Relaxed crystal structures

Sr3Pd (Pnma), relaxed in r2SCAN:
{"group": "Pnma", "cell": {"a": 8.114, "b": 10.791, "c": 7.205}, "sites": [["Sr", "4c", 0.0499, 0.25, 0.8411], ["Sr", "8d", 0.1684, 0.0732, 0.326], ["Pd", "4c", 0.8799, 0.25, 0.4509]]}

Ca4Pd (I4/mmm), relaxed in r2SCAN:
{"group": "I4/mmm", "cell": {"a": 5.702, "c": 11.24}, "sites": [["Pd", "2a", 0, 0, 0], ["Ca", "4c", 0, 0.5, 0], ["Ca", "4e", 0, 0, 0.2515]]}

Ca7MgPd (F-43m), relaxed in r2SCAN:
{"group": "F-43m", "cell": {"a": 11.082}, "sites": [["Pd", "4a", 0, 0, 0], ["Ca", "24f", 0.2523, 0, 0], ["Mg", "4c", 0.25, 0.25, 0.25], ["Ca", "4d", 0.75, 0.75, 0.75]]}

BaCa8Pd (P-31m), relaxed in r2SCAN:
{"group": "P-31m", "cell": {"a": 6.982, "c": 9.836}, "sites": [["Pd", "1a", 0, 0, 0], ["Ca", "6k", 0.3377, 0, 0.1624], ["Ba", "1b", 0, 0, 0.5], ["Ca", "2d", "1/3", "2/3", 0.5]]}

Ca9Pd (Pnma), relaxed in r2SCAN:
{"group": "Pnma", "cell": {"a": 7.587, "b": 30.112, "c": 6.809}, "sites": [["Ca", "8d", 0.1804, 0.0295, 0.3338], ["Ca", "8d", 0.0413, 0.0813, 0.8382], ["Ca", "8d", 0.9116, 0.1432, 0.3413], ["Ca", "8d", 0.7612, 0.1918, 0.8234], ["Ca", "4c", 0.6318, 0.25, 0.34], ["Pd", "4c", 0.4652, 0.25, 0.9558]]}

Ca9Pd (Cmcm), relaxed in r2SCAN:
{"group": "Cmcm", "cell": {"a": 4.021, "b": 13.129, "c": 29.193}, "sites": [["Ca", "8f", 0, 0.1386, 0.0303], ["Ca", "8f", 0, 0.4134, 0.0812], ["Ca", "8f", 0, 0.6939, 0.1428], ["Ca", "8f", 0, 0.9793, 0.1906], ["Ca", "4c", 0, 0.2498, 0.25], ["Pd", "4c", 0, 0.5879, 0.25]]}
